Relaxed structures: P63/mmc Be(0001) on Fm-3m Cu(100)

20 cells of Be(0001) on 14 of Cu(100), with [1-210] along [051]; the film is strained by +0.9% and −0.2% in the plane and +0.1% along its normal. The learned potential PET-MAD placed the film on the substrate, for up to three pairs of terminations. DFT then relaxed up to 6 Å on each side of the interface, with the rest of the substrate held and the rest of the film rigid, and the same atoms of each slab alone.

The interface (Be120Cu98), relaxed in r2SCAN+rVV10:
218
Lattice="-7.5718 5.0479 0 -2.5239 -10.0957 0 0 0 34.56" pbc="T T F"
Cu -5.048 -7.573 6.562
Cu -2.524 -7.573 6.562
Cu -7.572 -5.049 6.562
Cu -5.048 -5.049 6.562
Cu -2.524 -5.049 6.562
Cu -7.572 -2.525 6.562
Cu -5.048 -2.525 6.562
Cu -2.524 -2.525 6.562
Cu -7.572 -0.001 6.562
Cu -5.048 -0.001 6.562
Cu -2.524 -0.001 6.562
Cu 0 -0.001 6.562
Cu -7.572 2.523 6.562
Cu -5.048 2.523 6.562
Cu -3.787 -8.835 8.28
Cu -6.311 -6.311 8.28
Cu -3.787 -6.311 8.28
Cu -8.834 -3.787 8.28
Cu -6.31 -3.787 8.28
Cu -3.787 -3.787 8.28
Cu -1.263 -3.787 8.28
Cu -8.834 -1.263 8.28
Cu -6.31 -1.263 8.28
Cu -3.787 -1.263 8.28
Cu -1.263 -1.263 8.28
Cu -6.31 1.261 8.28
Cu -3.787 1.261 8.28
Cu -6.311 3.784 8.28
Cu -2.523 -10.095 10.058
Cu -5.047 -7.571 10.058
Cu -2.523 -7.571 10.058
Cu -7.571 -5.047 10.058
Cu -5.047 -5.047 10.058
Cu -2.523 -5.047 10.058
Cu -7.571 -2.523 10.058
Cu -5.047 -2.523 10.058
Cu -2.523 -2.523 10.058
Cu -7.571 0.001 10.058
Cu -5.047 0.001 10.058
Cu -2.523 0.001 10.058
Cu -7.571 2.525 10.058
Cu -5.047 2.525 10.058
Cu -3.786 -8.834 11.812
Cu -6.31 -6.31 11.812
Cu -3.786 -6.31 11.812
Cu -8.834 -3.786 11.812
Cu -6.31 -3.786 11.812
Cu -3.786 -3.786 11.812
Cu -1.262 -3.786 11.812
Cu -8.834 -1.262 11.812
Cu -6.31 -1.262 11.812
Cu -3.786 -1.262 11.812
Cu -1.262 -1.262 11.812
Cu -6.31 1.262 11.812
Cu -3.786 1.262 11.812
Cu -6.31 3.786 11.812
Cu -5.046 -7.582 13.595
Cu -2.52 -7.582 13.592
Cu -5.047 -5.053 13.592
Cu -2.519 -5.063 13.593
Cu -7.58 -5.031 13.596
Cu -7.581 -2.509 13.593
Cu -5.048 -2.525 13.591
Cu -2.518 -2.542 13.596
Cu -7.58 0.012 13.592
Cu -5.05 0.006 13.593
Cu -2.519 -0.016 13.597
Cu -7.576 2.53 13.594
Cu -5.054 2.538 13.596
Cu -7.571 5.045 13.594
Cu -3.787 1.257 15.346
Cu -3.777 -8.871 15.38
Cu -3.776 -6.354 15.367
Cu -6.314 -6.287 15.351
Cu -8.839 -3.766 15.397
Cu -6.318 -3.75 15.354
Cu -3.779 -3.831 15.361
Cu -1.265 -3.799 15.4
Cu -8.838 -1.258 15.397
Cu -3.783 -1.295 15.353
Cu -1.259 -1.29 15.395
Cu -6.321 -1.225 15.357
Cu -6.322 1.297 15.371
Cu -6.319 3.817 15.39
Cu -5.068 -7.577 17.145
Cu -5.056 -5.052 17.15
Cu -5.05 -2.54 17.145
Cu -5.038 -0.012 17.134
Cu -5.021 2.551 17.141
Cu -2.548 -7.683 17.246
Cu -2.559 -5.184 17.227
Cu -7.538 -4.95 17.176
Cu -2.566 -2.621 17.192
Cu -7.54 -2.384 17.209
Cu -2.562 -0.036 17.155
Cu -7.548 0.114 17.231
Cu -7.561 2.567 17.247
Cu -0.012 -0.041 17.253
Be -6.246 -6.534 18.902
Be -3.907 -1.066 18.907
Be -3.815 1.248 18.869
Be -6.134 -4.258 18.99
Be -4.016 -3.348 19
Be -4.126 -5.605 19.089
Be -6.013 -2.003 19.073
Be -5.89 0.249 19.131
Be -2.409 -9.075 19.201
Be -4.237 -7.855 19.15
Be -2.266 -6.785 19.207
Be -8.162 -5.336 19.197
Be -2.118 -4.513 19.221
Be -8.027 -3.079 19.188
Be -1.971 -2.259 19.224
Be -7.884 -0.806 19.178
Be -1.835 -0.009 19.194
Be -7.738 1.483 19.185
Be -5.765 2.504 19.173
Be -7.596 3.775 19.195
Be -5.625 -7.729 20.873
Be -3.602 -6.711 20.943
Be -7.496 -6.481 20.918
Be -5.494 -5.464 20.874
Be -3.477 -4.441 20.926
Be -7.367 -4.205 20.933
Be -5.361 -3.199 20.88
Be -3.353 -2.172 20.905
Be -7.241 -1.934 20.943
Be -5.229 -0.931 20.89
Be -3.228 0.098 20.884
Be -5.101 1.34 20.903
Be -3.727 -8.983 20.956
Be -1.571 -5.71 20.968
Be -9.395 -5.208 20.968
Be -1.446 -3.436 20.971
Be -9.269 -2.934 20.967
Be -1.325 -1.16 20.967
Be -7.117 0.337 20.953
Be -6.993 2.612 20.962
Be -2.413 -9.093 22.738
Be -4.321 -7.824 22.721
Be -2.291 -6.821 22.736
Be -6.194 -6.564 22.704
Be -4.192 -5.553 22.717
Be -8.084 -5.31 22.726
Be -2.169 -4.549 22.733
Be -6.067 -4.293 22.709
Be -4.062 -3.281 22.712
Be -7.958 -3.039 22.729
Be -2.047 -2.276 22.73
Be -5.94 -2.025 22.714
Be -3.93 -1.01 22.705
Be -7.831 -0.769 22.733
Be -1.923 -0.002 22.726
Be -5.812 0.244 22.718
Be -3.799 1.261 22.703
Be -7.706 1.503 22.736
Be -5.685 2.514 22.722
Be -7.583 3.777 22.738
Be -3.718 -8.989 24.524
Be -5.611 -7.728 24.524
Be -3.592 -6.718 24.524
Be -7.504 -6.465 24.524
Be -1.573 -5.708 24.524
Be -5.485 -5.456 24.524
Be -9.397 -5.204 24.524
Be -3.466 -4.446 24.524
Be -7.378 -4.194 24.524
Be -1.446 -3.437 24.524
Be -5.359 -3.184 24.524
Be -9.271 -2.932 24.524
Be -3.339 -2.175 24.524
Be -7.252 -1.923 24.524
Be -1.32 -1.165 24.524
Be -5.232 -0.913 24.524
Be -3.213 0.097 24.524
Be -7.125 0.349 24.524
Be -5.106 1.359 24.524
Be -6.999 2.621 24.524
Be -2.411 -9.081 26.31
Be -4.304 -7.819 26.31
Be -2.285 -6.81 26.31
Be -6.197 -6.557 26.31
Be -4.178 -5.548 26.31
Be -8.09 -5.295 26.31
Be -2.159 -4.538 26.31
Be -6.071 -4.286 26.31
Be -4.052 -3.276 26.31
Be -7.964 -3.024 26.31
Be -2.033 -2.267 26.31
Be -5.945 -2.014 26.31
Be -3.926 -1.005 26.31
Be -7.838 -0.752 26.31
Be -1.906 0.005 26.31
Be -5.819 0.257 26.31
Be -3.799 1.267 26.31
Be -7.712 1.519 26.31
Be -5.692 2.529 26.31
Be -7.585 3.791 26.31
Be -3.718 -8.993 28.139
Be -5.611 -7.731 28.139
Be -3.592 -6.722 28.139
Be -7.504 -6.469 28.139
Be -1.573 -5.712 28.139
Be -5.485 -5.46 28.139
Be -9.397 -5.207 28.139
Be -3.466 -4.45 28.139
Be -7.378 -4.198 28.139
Be -1.447 -3.441 28.139
Be -5.359 -3.188 28.139
Be -9.271 -2.936 28.139
Be -3.339 -2.179 28.139
Be -7.252 -1.926 28.139
Be -1.32 -1.169 28.139
Be -5.232 -0.917 28.139
Be -3.213 0.093 28.139
Be -7.125 0.345 28.139
Be -5.106 1.355 28.139
Be -6.999 2.617 28.139

The strained slab of P63/mmc Be(0001) alone (Be120), relaxed in r2SCAN+rVV10:
120
Lattice="-7.5718 5.0479 0 -2.5239 -10.0957 0 0 0 22.4" pbc="T T F"
Be -2.413 -9.102 6.613
Be -4.306 -7.84 6.613
Be -2.287 -6.831 6.613
Be -6.199 -6.578 6.613
Be -4.18 -5.569 6.613
Be -8.092 -5.316 6.613
Be -2.16 -4.559 6.613
Be -6.073 -4.307 6.613
Be -4.053 -3.297 6.613
Be -7.965 -3.045 6.613
Be -2.034 -2.288 6.613
Be -5.946 -2.035 6.613
Be -3.927 -1.026 6.613
Be -7.839 -0.773 6.613
Be -1.908 -0.016 6.613
Be -5.82 0.236 6.613
Be -3.801 1.246 6.613
Be -7.713 1.498 6.613
Be -5.694 2.508 6.613
Be -7.587 3.77 6.613
Be -3.737 -9.002 8.471
Be -5.63 -7.74 8.471
Be -3.611 -6.731 8.471
Be -7.523 -6.478 8.471
Be -1.592 -5.721 8.471
Be -5.504 -5.469 8.471
Be -9.416 -5.216 8.471
Be -3.485 -4.459 8.471
Be -7.397 -4.207 8.471
Be -1.466 -3.45 8.471
Be -5.378 -3.197 8.471
Be -9.29 -2.945 8.471
Be -3.358 -2.188 8.471
Be -7.271 -1.935 8.471
Be -1.339 -1.178 8.471
Be -5.251 -0.926 8.471
Be -3.232 0.084 8.471
Be -7.144 0.336 8.471
Be -5.125 1.346 8.471
Be -7.018 2.608 8.471
Be -2.411 -9.105 10.288
Be -4.304 -7.843 10.288
Be -2.285 -6.833 10.288
Be -6.197 -6.581 10.288
Be -4.178 -5.571 10.288
Be -8.09 -5.319 10.288
Be -2.159 -4.561 10.288
Be -6.071 -4.309 10.288
Be -4.052 -3.3 10.288
Be -7.964 -3.047 10.288
Be -2.033 -2.29 10.288
Be -5.945 -2.038 10.288
Be -3.926 -1.028 10.288
Be -7.838 -0.776 10.288
Be -1.906 -0.018 10.288
Be -5.819 0.234 10.288
Be -3.799 1.244 10.288
Be -7.711 1.496 10.288
Be -5.692 2.506 10.288
Be -7.585 3.767 10.288
Be -3.729 -9.003 12.09
Be -5.622 -7.741 12.09
Be -3.603 -6.731 12.09
Be -7.515 -6.479 12.09
Be -1.584 -5.722 12.09
Be -5.496 -5.469 12.09
Be -9.408 -5.217 12.09
Be -3.477 -4.46 12.09
Be -7.389 -4.207 12.09
Be -1.458 -3.45 12.09
Be -5.37 -3.198 12.09
Be -9.282 -2.945 12.09
Be -3.351 -2.188 12.09
Be -7.263 -1.936 12.09
Be -1.331 -1.179 12.09
Be -5.243 -0.926 12.09
Be -3.224 0.083 12.09
Be -7.136 0.336 12.09
Be -5.117 1.345 12.09
Be -7.01 2.607 12.09
Be -2.422 -9.095 13.875
Be -4.315 -7.833 13.875
Be -2.296 -6.823 13.875
Be -6.208 -6.571 13.875
Be -4.189 -5.561 13.875
Be -8.101 -5.309 13.875
Be -2.17 -4.551 13.875
Be -6.082 -4.299 13.875
Be -4.063 -3.289 13.875
Be -7.975 -3.037 13.875
Be -2.044 -2.28 13.875
Be -5.956 -2.028 13.875
Be -3.937 -1.018 13.875
Be -7.849 -0.766 13.875
Be -1.918 -0.008 13.875
Be -5.83 0.244 13.875
Be -3.811 1.254 13.875
Be -7.723 1.506 13.875
Be -5.703 2.515 13.875
Be -7.596 3.777 13.875
Be -3.729 -9.007 15.704
Be -5.622 -7.745 15.704
Be -3.603 -6.735 15.704
Be -7.515 -6.483 15.704
Be -1.584 -5.726 15.704
Be -5.496 -5.473 15.704
Be -9.408 -5.221 15.704
Be -3.477 -4.464 15.704
Be -7.389 -4.211 15.704
Be -1.458 -3.454 15.704
Be -5.37 -3.202 15.704
Be -9.282 -2.949 15.704
Be -3.351 -2.192 15.704
Be -7.263 -1.94 15.704
Be -1.331 -1.183 15.704
Be -5.244 -0.93 15.704
Be -3.224 0.08 15.704
Be -7.136 0.332 15.704
Be -5.117 1.341 15.704
Be -7.01 2.603 15.704
